Relaxed crystal structures

ScAl2 (Cmmm), relaxed in r2SCAN:
{"group": "Cmmm", "cell": {"a": 4.132, "b": 12.594, "c": 4.152}, "sites": [["Sc", "4i", 0, 0.3439, 0], ["Al", "2a", 0, 0, 0], ["Al", "2c", 0.5, 0, 0.5], ["Al", "4j", 0, 0.1701, 0.5]]}

ThAl2 (P6/mmm), relaxed in LDA:
{"group": "P6/mmm", "cell": {"a": 4.37, "c": 4.055}, "sites": [["Th", "1a", 0, 0, 0], ["Al", "2d", "1/3", "2/3", 0.5]]}
